Relaxed crystal structures

K2Tl3I7 (P2/m), relaxed in r2SCAN+rVV10:
{"group": "P2/m", "cell": {"a": 4.993, "b": 4.828, "c": 22.023, "beta": 88.22}, "sites": [["Tl", "1a", 0, 0, 0], ["I", "1e", 0.5, 0.5, 0], ["I", "2m", -0.0201, 0, 0.1614], ["Tl", "2n", 0.4796, 0.5, 0.1555], ["K", "2m", -0.0372, 0, 0.3268], ["I", "2n", 0.4689, 0.5, 0.3093], ["I", "2n", 0.1491, 0.5, 0.4446]]}
